Relaxed surfaces of InSbTe3 (Pnma)

Miller indices refer to the conventional cell with roughly a = 10.2 Å, b = 4.3 Å, c = 14.9 Å. A slab's termination, or an adsorbate's site, needn't be the most stable one. Unless it was free, the lattice is the bulk crystal's, which may come from another functional.

A (001) slab (8 In, 8 Sb and 24 Te atoms), relaxed in r2SCAN+rVV10:
40
Lattice="4.3168 0 0 0 10.5276 0 0 0 42.4087" pbc="T T F"
Te 3.238 6.865 7.464
Te 1.079 0.432 7.855
In 3.238 9.36 8.666
Sb 1.079 5.281 8.831
Te 3.238 3.162 9.857
In 1.079 1.122 10.832
Te 1.079 6.482 11.317
Te 3.238 9.783 11.433
Sb 3.238 4.429 12.421
Te 1.079 2.513 13.378
Te 1.079 8.873 14.538
Sb 3.238 0.092 15.641
Te 3.238 5.36 15.631
In 1.079 7.018 16.672
Te 1.079 1.994 17.087
Te 3.238 9.183 18.063
In 3.238 4.055 18.236
Te 1.079 5.747 19.215
Sb 1.079 0.593 19.546
Te 3.238 2.402 20.578
Te 3.238 7.666 21.83
Sb 1.079 5.857 22.863
Te 1.079 0.483 23.193
In 3.238 9.319 24.173
Te 3.238 3.919 24.346
Te 1.079 7.258 25.322
In 1.079 1.755 25.736
Te 3.238 0.096 26.777
Sb 3.238 5.356 26.767
Te 1.079 3.609 27.871
Te 1.079 7.777 29.03
Sb 3.238 9.693 29.987
Te 3.238 4.519 30.976
Te 1.079 1.218 31.091
In 1.079 6.386 31.577
Te 3.238 8.426 32.552
Sb 1.079 0.017 33.577
In 3.238 4.096 33.743
Te 1.079 5.696 34.553
Te 3.238 1.602 34.945

A (211) slab (16 In, 16 Sb and 48 Te atoms), relaxed in r2SCAN+rVV10 with the first 26 atoms held:
80
Lattice="13.615 0 0 2.7374 15.0626 0 0 0 28.0663" pbc="T T F"
Te 6.185 14.248 11.917
In 13.122 14.052 11.98
In 0.493 0.271 12.541
Te 7.43 0.074 12.605
Sb 4.515 1.412 13.32
Te 11.498 1.211 13.422
Te 2.278 10 13.39
Te 6.187 8.719 13.524
Sb 13.17 8.856 13.703
Te 9.085 11.275 13.68
Te 10.255 7.341 13.77
In 7.301 6.092 13.864
In 3.577 7.491 13.912
Te 14.237 6.242 14.007
Te 1.793 2.308 14.097
Sb 11.323 4.727 14.074
Te 4.69 4.864 14.252
Te 8.6 3.583 14.386
Te 12.995 12.372 14.355
Sb 6.363 12.172 14.456
In 10.384 13.312 15.235
Te 3.448 13.509 15.172
In 14.108 14.594 15.796
Te 7.43 14.397 15.86
Sb 1.778 0.672 16.575
Te 8.761 0.471 16.677
Te 14.664 13.038 7.087
Te 5.349 14.099 7.622
Sb 12.132 13.691 8.022
Te 8.969 14.996 8.721
In 2.836 14.302 8.779
In 3.253 0.898 9.528
Te 10.22 0.856 9.479
Te 9.116 9.492 9.864
Te 5.001 10.605 9.921
Te 0.491 1.773 10.02
Sb 7.519 1.792 10.273
Te 11.888 11.998 10.372
Te 12.942 8.08 10.527
Sb 2.473 9.61 10.542
In 6.654 8.535 10.727
Te 3.317 6.937 10.821
Te 4.487 3.028 10.924
Te 7.411 5.82 10.861
In 10.115 7.026 10.913
Sb 9.159 12.802 11.047
Te 11.256 4.365 11.213
Sb 14.228 5.703 11.172
Te 15.802 13.013 11.262
Te 13.246 9.178 16.678
Te 3.77 7.998 16.866
Te 6.425 10.623 16.937
Te 7.559 6.528 17.122
In 4.404 5.195 17.18
Sb 10.489 8.146 17.243
Te 12.66 1.661 17.303
Te 1.636 4.366 17.251
Te 11.458 5.459 17.257
Te 5.83 2.686 17.42
Sb 8.663 3.886 17.398
Sb 3.426 11.815 17.544
In 14.862 7.146 17.767
Te 10.296 11.731 17.753
In 7.527 12.843 18.306
Te 14.39 12.881 18.365
Te 4.679 13.719 19.103
In 11.063 14.099 19.1
Sb 12.469 0.203 19.76
Sb 7.326 6.803 19.971
Te 10.507 8.344 20.041
In 1.372 4.162 20.098
In 11.577 5.713 20.146
Te 4.751 5.505 20.186
Sb 5.578 2.67 20.253
Te 8.559 14.461 20.336
Te 8.719 4.489 20.511
Te 14.432 6.923 20.515
Te 2.923 1.914 20.63
Te 9.883 0.672 20.693
Te 12.564 3.343 21.222

A (211) slab (24 In, 24 Sb and 72 Te atoms), relaxed in r2SCAN+rVV10 with the first 27 atoms held:
120
Lattice="13.615 0 0 2.7374 15.0626 0 0 0 34.5761" pbc="T T F"
In 10.384 13.312 15.235
Te 3.448 13.509 15.172
In 14.108 14.594 15.796
Te 7.43 14.397 15.86
Sb 1.778 0.672 16.575
Te 13.155 9.26 16.645
Te 8.761 0.471 16.677
Te 3.45 7.979 16.779
Te 6.348 10.535 16.935
Te 7.518 6.601 17.025
Sb 10.433 8.116 16.958
In 4.564 5.352 17.119
In 14.454 6.751 17.167
Sb 8.585 3.988 17.328
Te 11.5 5.503 17.261
Te 12.67 1.568 17.352
Te 1.953 4.125 17.507
Te 5.863 2.844 17.641
Te 10.257 11.633 17.61
Sb 3.625 11.432 17.711
Te 14.325 12.769 18.427
In 7.647 12.572 18.49
Te 4.692 13.658 19.115
In 11.371 13.855 19.051
Sb 15.393 14.995 19.83
Te 10.418 8.521 19.9
Te 8.761 14.794 19.932
Te 14.638 13.151 7.005
Te 5.367 14.093 7.584
Sb 12.114 13.832 7.949
Te 6.224 0.173 8.633
In 2.838 14.371 8.675
Te 10.197 1.03 9.379
In 3.303 0.877 9.495
Te 0.487 1.984 9.636
Te 9.174 9.527 9.764
Te 5.087 10.839 10.164
Sb 7.547 1.967 10.265
Te 11.823 12.179 10.291
Te 7.283 5.965 10.473
Te 13 8.259 10.515
Sb 2.509 9.869 10.693
Te 4.364 3.132 10.839
Te 3.334 7.164 10.831
In 6.739 8.738 10.847
In 10.097 7.149 10.867
Te 11.213 4.545 11.029
Sb 8.99 13.114 10.955
Sb 14.276 5.868 11.086
Te 15.94 13.299 11.293
In 13.213 14.138 11.825
Te 6.171 14.275 11.939
In 0.162 0.863 12.192
Te 7.358 0.187 12.506
Sb 4.368 1.575 13.224
In 6.901 5.776 13.244
Te 11.27 1.335 13.434
Te 2.275 10.103 13.542
Te 9.091 11.465 13.504
Sb 13.051 8.919 13.618
Te 6.483 8.549 13.703
Te 10.215 7.491 13.778
In 3.728 7.677 13.848
Sb 11.151 4.794 13.916
Te 14.128 6.284 13.926
Te 1.646 2.345 14.04
Te 8.436 3.679 14.235
Te 4.389 4.897 14.216
Te 12.977 12.457 14.252
Sb 6.346 12.21 14.465
Sb 7.551 7.175 20.034
Te 14.536 7.186 20.13
In 1.525 4.415 20.276
Te 4.801 5.873 20.288
Te 3.723 9.78 20.27
Te 8.702 4.644 20.363
Sb 5.89 3.278 20.518
Te 9.925 0.684 20.694
Te 12.5 3.552 20.827
In 11.888 6.324 20.786
Te 7.784 10.854 20.884
Te 3.048 2.201 20.986
Sb 14.64 10.559 21.151
Te 11.669 12.026 21.848
In 5.248 11.365 22.001
Te 15.572 12.965 22.383
In 8.525 13.179 22.425
Te 5.783 13.994 22.921
Te 7.694 7.67 23.173
Sb 12.791 14.182 23.352
Te 14.63 9.127 23.622
Te 2.012 5.018 23.678
Sb 5.017 6.647 23.704
Te 11.898 6.619 23.67
Te 7.188 0.203 23.827
Te 9.715 2.955 23.775
In 12.489 3.781 23.825
Te 5.919 3.941 23.758
Te 0.265 1.254 23.968
Sb 3.166 2.443 24.011
Sb 11.397 10.397 24.179
In 9.293 5.706 24.309
Te 4.894 10.227 24.566
In 2.087 11.42 24.84
Te 8.816 11.471 24.975
In 5.493 12.85 25.521
Te 12.767 12.262 25.732
Sb 9.651 13.951 26.322
Sb 1.836 5.418 26.495
Te 4.924 6.811 26.549
In 9.491 2.726 26.613
In 6.066 4.226 26.655
Sb 13.644 1.26 26.796
Te 12.83 4.069 26.798
Te 3.036 13.042 26.878
Te 10.993 0.444 27.136
Te 3.159 3.051 27.063
Te 8.863 5.463 27.068
Te 7.03 14.53 27.078
Te 7.073 1.872 27.766

A (111) slab (12 In, 12 Sb and 36 Te atoms), relaxed in r2SCAN+rVV10 with the first 22 atoms held:
60
Lattice="11.3782 0 0 1.6378 15.2215 0 0 0 25.4799" pbc="T T F"
Te 7.662 0.585 10.602
Te 5.354 14.636 11.024
Sb 11.501 5.477 11.146
Te 10.224 8.009 11.292
Te 12.683 13.216 11.335
Te 8.824 11.842 11.739
Sb 4.993 1.672 12.18
Te 9.062 4.117 12.157
In 7.508 6.534 12.154
Te 6.175 9.076 12.279
In 1 0.25 12.514
In 10.378 13.924 12.965
Te 5.203 5.097 13.201
In 3.87 7.64 13.326
Te 2.316 10.056 13.323
Sb 6.385 12.502 13.299
Te 2.554 2.332 13.741
Te 10.073 0.958 14.145
Te 1.154 6.165 14.188
Sb 11.255 8.697 14.334
Te 7.662 14.759 14.456
Te 3.716 13.588 14.878
Te 3.065 14.649 6.964
Te 5.436 0.466 7.133
Te 11.787 9.225 7.431
Sb 1.694 6.788 7.63
Te 10.535 13.021 7.743
Te 7.765 10.366 7.939
Te 10.706 5.37 8.297
In 9.295 8.07 8.549
Sb 6.703 2.398 8.602
In 2.887 0.95 8.691
In 12.447 14.699 8.889
Te 6.865 6.483 9.169
Te 3.884 11.116 9.238
Sb 8.206 13.41 9.225
In 5.788 9.106 9.466
Te 4.235 3.301 9.792
Te 0.355 1.89 10.169
Te 2.73 7.277 10.248
Sb 1.596 9.966 10.363
Sb 9.782 4.207 15.117
Te 8.648 6.897 15.232
Te 11.023 12.284 15.311
Te 7.143 10.873 15.688
In 5.591 5.068 16.014
Te 7.495 3.057 16.242
Sb 3.173 0.763 16.255
Te 4.513 7.69 16.311
In 11.947 14.696 16.591
In 8.491 13.223 16.789
In 2.083 6.103 16.931
Sb 4.675 11.776 16.878
Te 12.05 8.803 17.183
Te 3.613 3.808 17.541
Te 0.843 1.152 17.737
Sb 9.684 7.386 17.85
Te 10.97 4.948 18.049
Te 5.942 13.708 18.347
Te 9.951 14.746 18.515

A (101) slab (16 In, 16 Sb and 48 Te atoms), relaxed in r2SCAN+rVV10 with the first 40 atoms held:
80
Lattice="8.6336 0 0 0 18.0713 0 0 0 31.4534" pbc="T T F"
In 3.238 17.743 11.48
In 7.554 17.743 11.48
Te 3.238 10.449 12.003
Te 7.554 10.449 12.003
Te 1.079 1.51 12.138
Te 5.396 1.51 12.138
Te 3.238 4.716 12.273
Te 7.554 4.716 12.273
In 3.238 7.59 12.281
In 7.554 7.59 12.281
In 1.079 10.482 13.956
In 5.396 10.482 13.956
Te 1.079 13.355 13.964
Te 5.396 13.355 13.964
Te 3.238 16.561 14.099
Te 7.554 16.561 14.099
Te 1.079 7.622 14.234
Te 5.396 7.622 14.234
In 1.079 0.329 14.757
In 5.396 0.329 14.757
Te 3.238 2.496 15.727
Te 7.554 2.496 15.727
Sb 3.238 13.524 15.997
Sb 7.554 13.524 15.997
Te 3.238 10.704 16.32
Te 7.554 10.704 16.32
Sb 1.079 4.85 16.5
Sb 5.396 4.85 16.5
Te 3.238 6.72 17.313
Te 7.554 6.72 17.313
Te 1.079 17.484 17.481
Te 5.396 17.484 17.481
Sb 3.238 1.283 18.294
Sb 7.554 1.283 18.294
Te 1.079 13.501 18.474
Te 5.396 13.501 18.474
Sb 1.079 10.68 18.797
Sb 5.396 10.68 18.797
Te 1.079 3.637 19.067
Te 5.396 3.637 19.067
Te 7.554 14.628 7.231
Te 7.554 4.219 7.898
Te 3.238 4.299 7.925
Sb 7.554 6.929 7.87
Sb 3.238 7.035 7.878
Sb 1.036 16.714 8.025
Sb 5.439 16.714 8.025
Te 7.554 0.537 8.516
Te 1.161 11.564 8.571
Te 5.314 11.564 8.571
Te 3.238 0.752 8.791
Sb 7.554 13.138 9.618
Te 1.097 7.267 9.86
Te 5.378 7.267 9.86
Sb 3.238 12.699 10.08
Sb 1.12 4.261 10.27
Sb 5.355 4.261 10.27
Te 1.075 15.68 10.605
Te 5.4 15.68 10.605
In 3.238 5.736 20.008
In 7.554 5.733 20.143
Te 7.554 16.04 20.234
Te 3.238 16.704 20.552
Te 3.238 10.862 20.838
Te 1.102 7.5 20.86
Te 5.373 7.5 20.86
Te 7.554 10.788 20.867
In 3.238 13.743 20.853
In 7.554 13.502 21.544
In 0.912 16.606 22.168
In 5.563 16.606 22.168
Te 3.238 3.911 22.274
Te 7.554 4.596 23.028
Te 1.242 13.938 23.093
Te 5.233 13.938 23.093
Te 0.306 0.96 23.302
Te 6.169 0.96 23.302
In 1.438 5.943 23.253
In 5.037 5.943 23.253
Te 3.238 7.097 25.017

A (101) slab (16 In, 16 Sb and 48 Te atoms), relaxed in r2SCAN+rVV10 with the first 40 atoms held:
80
Lattice="8.6336 0 0 0 18.0713 0 0 0 31.4534" pbc="T T F"
In 3.238 17.743 11.48
In 7.554 17.743 11.48
Te 3.238 10.449 12.003
Te 7.554 10.449 12.003
Te 1.079 1.51 12.138
Te 5.396 1.51 12.138
Te 3.238 4.716 12.273
Te 7.554 4.716 12.273
In 3.238 7.59 12.281
In 7.554 7.59 12.281
In 1.079 10.482 13.956
In 5.396 10.482 13.956
Te 1.079 13.355 13.964
Te 5.396 13.355 13.964
Te 3.238 16.561 14.099
Te 7.554 16.561 14.099
Te 1.079 7.622 14.234
Te 5.396 7.622 14.234
In 1.079 0.329 14.757
In 5.396 0.329 14.757
Te 3.238 2.496 15.727
Te 7.554 2.496 15.727
Sb 3.238 13.524 15.997
Sb 7.554 13.524 15.997
Te 3.238 10.704 16.32
Te 7.554 10.704 16.32
Sb 1.079 4.85 16.5
Sb 5.396 4.85 16.5
Te 3.238 6.72 17.313
Te 7.554 6.72 17.313
Te 1.079 17.484 17.481
Te 5.396 17.484 17.481
Sb 3.238 1.283 18.294
Sb 7.554 1.283 18.294
Te 1.079 13.501 18.474
Te 5.396 13.501 18.474
Sb 1.079 10.68 18.797
Sb 5.396 10.68 18.797
Te 1.079 3.637 19.067
Te 5.396 3.637 19.067
Te 7.554 14.63 7.226
Te 7.554 4.22 7.902
Te 3.238 4.288 7.928
Sb 7.554 6.928 7.86
Sb 3.238 7.02 7.869
Sb 1.038 16.712 8.022
Sb 5.437 16.712 8.022
Te 7.554 0.535 8.512
Te 1.163 11.574 8.566
Te 5.312 11.574 8.566
Te 3.238 0.746 8.789
Sb 7.554 13.145 9.617
Te 1.097 7.27 9.867
Te 5.378 7.27 9.867
Sb 3.238 12.699 10.082
Sb 1.115 4.26 10.272
Sb 5.36 4.26 10.272
Te 1.075 15.678 10.603
Te 5.4 15.678 10.603
In 3.238 5.737 20.01
In 7.554 5.729 20.146
Te 7.554 16.07 20.253
Te 3.238 16.718 20.57
Te 3.238 10.858 20.834
In 3.238 13.745 20.846
Te 1.099 7.495 20.865
Te 5.376 7.495 20.865
Te 7.554 10.79 20.862
In 7.554 13.51 21.526
In 0.916 16.604 22.193
In 5.559 16.604 22.193
Te 3.238 3.901 22.27
Te 7.554 4.578 23.03
Te 1.243 13.923 23.083
Te 5.232 13.923 23.083
In 1.436 5.929 23.255
In 5.039 5.929 23.255
Te 0.306 0.924 23.392
Te 6.169 0.924 23.392
Te 3.238 7.081 25.019

A (212) slab (16 In, 16 Sb and 48 Te atoms), relaxed in r2SCAN+rVV10 with the first 38 atoms held:
80
Lattice="13.615 0 0 5.4748 16.134 0 0 0 28.1331" pbc="T T F"
Te 4.854 14.13 11.091
Te 4.53 2.943 11.847
In 15.859 14.872 12.143
Te 8.923 15.078 12.121
Sb 14.06 5.317 12.312
Te 11.337 4.133 12.388
In 10.038 6.696 12.382
Te 7.428 5.415 12.515
Te 12.993 7.938 12.542
Te 3.36 6.815 12.552
Te 8.925 9.337 12.58
In 6.314 8.057 12.712
Te 5.015 10.619 12.706
Sb 15.907 9.436 12.782
Te 12.905 15.809 12.974
In 5.968 16.015 12.951
Te 11.822 11.81 13.248
Sb 4.515 0.841 13.944
Te 11.498 0.623 14.003
Te 15.732 12.748 14.13
Sb 9.1 12.531 14.189
Te 1.793 1.562 14.886
In 13.122 13.491 15.182
Te 6.185 13.697 15.159
Te 8.6 2.752 15.427
Sb 11.323 3.936 15.351
In 7.301 5.315 15.421
Te 4.69 4.034 15.554
Te 14.237 5.433 15.591
Te 10.255 6.557 15.581
Te 6.187 7.956 15.618
Te 15.893 9.238 15.745
In 3.577 6.676 15.751
Sb 13.17 8.055 15.821
Te 10.167 14.428 16.013
In 16.846 14.634 15.99
Te 9.085 10.429 16.286
Te 14.235 15.376 17.042
Te 17.367 15.042 7.047
Te 8.015 15.96 7.819
Sb 14.844 15.348 8.168
In 5.507 15.946 8.984
Te 6.212 0.309 9.121
Te 11.853 10.782 9.109
Te 14.004 5.543 9.448
Te 10.112 6.995 9.414
Te 7.757 11.929 9.45
Te 15.671 9.326 9.475
Sb 3.34 6.907 9.641
Te 6.04 8.181 9.589
In 12.82 8.174 9.643
In 9.385 9.701 9.805
Sb 5.209 10.873 9.846
Te 10.194 1.093 10.038
In 3.303 1.1 10.112
Te 14.62 13.203 10.138
Te 14.156 1.926 10.859
Sb 7.486 1.829 11.021
Sb 11.895 13.849 11.001
Sb 6.129 11.543 17.112
Sb 7.195 15.657 17.132
Te 13.074 11.445 17.274
Te 12.61 0.169 17.995
In 10.312 12.272 18.021
Te 17.036 12.279 18.095
Sb 8.406 2.499 18.287
In 4.23 3.671 18.328
Te 7.575 5.191 18.545
In 14.41 5.198 18.49
Sb 10.275 6.465 18.492
Te 5.858 1.443 18.683
Te 11.559 4.046 18.658
Te 3.503 6.377 18.719
Te 13.226 7.829 18.686
Te 1.762 2.59 19.024
Te 7.403 13.063 19.012
In 13.583 13.56 19.149
Sb 17.86 14.158 19.965
Te 11.075 13.546 20.314
Te 15.338 14.464 21.086

A (212) slab (24 In, 24 Sb and 72 Te atoms), relaxed in r2SCAN+rVV10 with the first 40 atoms held:
120
Lattice="13.615 0 0 5.4748 16.134 0 0 0 34.2106" pbc="T T F"
Te 15.732 12.748 14.13
Sb 9.1 12.531 14.189
Te 1.793 1.562 14.886
In 13.122 13.491 15.182
Te 6.185 13.697 15.159
Te 8.6 2.752 15.427
Sb 11.323 3.936 15.351
In 7.301 5.315 15.421
Te 4.69 4.034 15.554
Te 14.237 5.433 15.591
Te 10.255 6.557 15.581
Te 6.187 7.956 15.618
Te 15.893 9.238 15.745
In 3.577 6.676 15.751
Sb 13.17 8.055 15.821
Te 10.167 14.428 16.013
In 16.846 14.634 15.99
Te 9.085 10.429 16.286
Te 14.235 15.376 17.042
Sb 7.252 15.593 16.983
Sb 6.363 11.15 17.228
Te 12.995 11.367 17.169
Te 12.67 0.181 17.924
In 10.384 12.11 18.221
Te 17.063 12.315 18.198
Sb 8.585 2.555 18.39
Te 5.863 1.371 18.465
In 4.564 3.934 18.46
Te 1.953 2.653 18.592
Te 11.5 4.052 18.63
Te 7.518 5.176 18.62
Te 3.45 6.575 18.657
In 14.454 5.294 18.79
Te 13.155 7.857 18.784
Sb 10.433 6.673 18.86
In 14.108 13.253 19.029
Te 7.43 13.047 19.051
Te 6.348 9.048 19.325
Sb 18.13 14.212 20.022
Te 11.498 13.995 20.081
Te 17.395 14.865 7.067
Te 8.058 15.806 7.78
Sb 14.869 15.306 8.129
Te 6.232 0.389 9.023
In 5.557 15.79 8.959
Te 10.069 7.142 9.114
Te 11.913 10.817 9.057
Te 13.998 5.706 9.287
Te 15.772 9.479 9.541
Sb 3.468 7.054 9.635
Te 6.13 8.331 9.615
In 12.857 8.273 9.672
Te 7.885 12.033 9.725
Te 10.221 1.121 9.941
In 9.486 9.792 9.971
Sb 5.294 11.013 10.035
In 3.339 0.984 10.056
Te 14.611 13.232 10.131
Te 14.149 1.98 10.6
Sb 7.553 1.857 10.941
Sb 11.807 13.984 10.937
Te 5.06 14.133 11.24
Te 4.409 2.934 11.779
In 9.706 6.45 11.818
Sb 13.985 5.324 12.108
In 15.981 14.845 12.052
Te 8.952 15.038 12.141
Te 11.259 4.17 12.323
Te 7.152 5.42 12.429
Te 3.302 6.841 12.487
Te 13.023 7.97 12.58
In 6.528 8.192 12.693
Te 9.268 9.12 12.742
Sb 15.829 9.482 12.72
In 0.368 0.234 12.838
Te 12.903 15.838 12.846
Te 5.06 10.633 12.866
Te 11.856 11.946 13.152
Sb 4.469 0.955 13.861
Te 11.389 0.633 13.983
Te 10.366 9.977 20.227
Sb 3.672 9.654 20.349
Te 15.374 14.798 21.058
Te 8.555 16.111 21.344
In 7.772 10.376 21.373
Te 14.327 10.905 21.365
Sb 5.926 1.128 21.491
Te 12.487 1.489 21.468
In 1.612 2.418 21.518
Te 8.732 2.64 21.63
Te 4.838 3.769 21.723
Te 14.603 5.19 21.781
Te 10.496 6.439 21.887
Sb 7.77 5.285 22.103
Te 4.663 11.706 22.07
In 11.249 11.898 22.159
In 12.049 4.159 22.393
Te 3.731 7.676 22.431
Te 8.555 12.611 22.971
Sb 14.202 8.752 23.27
Sb 15.423 12.76 23.273
Te 7.606 8.629 23.61
Te 12.619 13.512 24.08
In 12.27 0.817 24.24
In 4.801 9.626 24.155
Sb 8.321 15.73 24.175
Te 11.534 9.488 24.27
In 8.899 2.337 24.539
Te 5.73 14.71 24.486
Te 2.01 2.278 24.595
Sb 4.672 3.555 24.576
Te 5.983 1.131 24.67
Te 7.758 4.904 24.923
Te 11.687 3.468 25.097
Te 15.524 10.221 25.188
Te 15.317 15.927 25.153
In 8.058 10.954 25.252
Sb 12.361 11.438 26.081
Te 5.557 10.938 26.431
Te 9.836 11.878 27.144

A (210) slab (16 In, 16 Sb and 48 Te atoms), relaxed in r2SCAN+rVV10 with the first 36 atoms held:
80
Lattice="13.615 0 0 0 14.6881 0 0 0 26.7473" pbc="T T F"
Te 8.925 9.143 10.923
Te 2.117 12.889 10.923
Sb 2.292 9.316 11.067
Sb 9.1 12.716 11.067
Te 12.993 7.854 11.468
Te 6.185 14.179 11.468
In 6.314 8.032 11.573
In 13.122 14.001 11.573
In 3.231 0.687 11.836
In 10.038 6.657 11.836
Te 10.167 0.51 11.942
Te 3.36 6.835 11.942
Sb 7.252 1.972 12.343
Sb 0.445 5.372 12.343
Te 0.62 1.799 12.487
Te 7.428 5.545 12.487
Te 4.53 3.018 12.902
Te 11.337 4.326 12.902
Te 2.278 10.362 13.846
Te 9.085 11.67 13.846
Te 6.187 9.143 14.261
Te 12.995 12.889 14.261
Sb 13.17 9.316 14.404
Sb 6.363 12.716 14.404
Te 10.255 7.854 14.806
Te 3.448 14.179 14.806
In 3.577 8.032 14.911
In 10.384 14.001 14.911
In 0.493 0.687 15.174
In 7.301 6.657 15.174
Te 7.43 0.51 15.28
Te 0.622 6.835 15.28
Sb 4.515 1.972 15.681
Sb 11.323 5.372 15.681
Te 11.498 1.799 15.825
Te 4.69 5.545 15.825
Te 7.829 10.3 7.112
Te 1.021 11.732 7.112
Te 11.935 8.965 7.159
Te 5.127 13.067 7.159
Sb 5.231 9.658 7.886
Sb 12.038 12.374 7.886
Te 2.102 7.927 8.147
Te 8.91 14.105 8.147
In 9.441 8.34 8.238
In 2.634 13.692 8.238
Te 12.845 0.341 8.685
In 6.05 0.501 8.737
In 12.858 6.843 8.737
Te 6.037 7.003 8.685
Te 3.31 1.641 9.015
Te 10.117 5.703 9.015
Sb 10.224 1.58 9.222
Sb 3.417 5.764 9.222
Te 7.232 2.958 9.625
Te 0.425 4.386 9.625
Te 5.015 10.469 10.63
Te 11.822 11.563 10.63
Te 1.793 3.125 16.118
Te 8.6 4.219 16.118
Te 13.19 10.302 17.122
Te 6.383 11.73 17.122
Sb 10.198 8.924 17.525
Sb 3.391 13.108 17.525
Te 3.498 8.985 17.732
Te 10.305 13.047 17.732
In 0.757 7.845 18.01
In 7.565 14.187 18.01
Te 7.578 7.685 18.062
Te 0.77 14.347 18.062
In 10.981 0.996 18.51
In 4.174 6.348 18.51
Te 4.705 0.583 18.601
Te 11.513 6.761 18.601
Sb 1.577 2.314 18.861
Sb 8.384 5.03 18.861
Te 8.488 1.621 19.589
Te 12.594 2.956 19.635
Te 5.786 4.388 19.635
Te 1.68 5.723 19.589

A (213) slab (16 In, 16 Sb and 48 Te atoms), relaxed in r2SCAN+rVV10 with the first 34 atoms held:
80
Lattice="13.615 0 0 -5.4028 17.7768 0 0 0 27.9919" pbc="T T F"
In 9.051 9.53 11.517
Te -1.953 10.815 11.605
Sb 5.03 10.877 11.822
Te 7.752 12.056 11.949
In 4.981 16.343 12.121
Te -1.955 16.549 12.134
Te 4.53 2.76 12.548
Te 0.945 13.137 12.686
Te 2.027 17.124 13.1
In -4.909 17.331 13.113
Te 11.337 3.84 13.285
Sb 0.445 5.019 13.412
Te 7.428 5.082 13.629
In 10.038 6.366 13.717
Sb -1.778 13.687 13.737
Te 4.854 13.911 13.716
Te 3.36 6.454 13.905
Te -0.622 7.563 14.087
Te 11.498 0.106 14.276
Sb 4.515 0.33 14.255
In 6.314 7.65 14.275
Te 8.925 8.935 14.363
Sb 2.292 8.997 14.579
Te 5.015 10.176 14.707
In 2.244 14.462 14.879
Te 8.923 14.669 14.892
Te 1.793 0.88 15.306
Te -1.793 11.257 15.444
Te -0.71 15.244 15.858
In 5.968 15.45 15.871
Te 8.6 1.96 16.043
Sb 11.323 3.139 16.17
Te 4.69 3.201 16.387
In 7.301 4.486 16.475
Te 6.511 17.321 7.179
Te 2.574 0.153 8.13
Sb 3.976 17.461 8.287
In -5.35 17.717 9.281
Te 6.228 0.686 9.438
Te 3.659 15.026 9.831
In 3.24 1.249 10.546
Te 10.205 1.156 10.502
Te 0.396 5.794 10.615
Te 10.058 7.001 10.771
Sb 0.98 15.704 10.869
Sb 3.267 7.012 11.082
Te 6.044 8.365 11.115
Te 7.698 15.6 11.096
In -0.966 8.245 11.314
Te 0.501 1.901 11.353
Te 2.05 9.464 11.411
Sb 7.495 1.848 11.584
Sb 8.866 12.221 16.425
Te 0.715 4.479 16.609
Te 2.206 12.129 16.641
Te 10.324 5.688 16.949
Te 3.297 16.109 16.95
Te 6.454 7.088 17.235
Sb -3.68 16.227 17.194
Te 2.495 8.117 17.448
Sb -0.201 6.971 17.534
In -0.576 12.768 17.478
Te 6.131 12.799 17.535
In 4.013 5.716 17.654
Te 7.207 16.76 18.124
Te -3.51 13.41 18.587
Sb 8.458 1.159 18.798
In 2.66 13.981 18.778
In 4.3 2.181 19.018
Te 0.545 17.754 19.047
Te 11.615 2.54 19.437
In 0.812 3.633 19.405
Te 1.834 1.002 19.532
Te 7.63 3.745 19.606
Sb 10.301 4.939 19.742
Sb 6.947 14.336 19.702
Te 0.161 13.698 19.942
Te 3.591 4.65 20.22
Te -0.202 6.211 20.237
Te 4.416 14.605 20.821
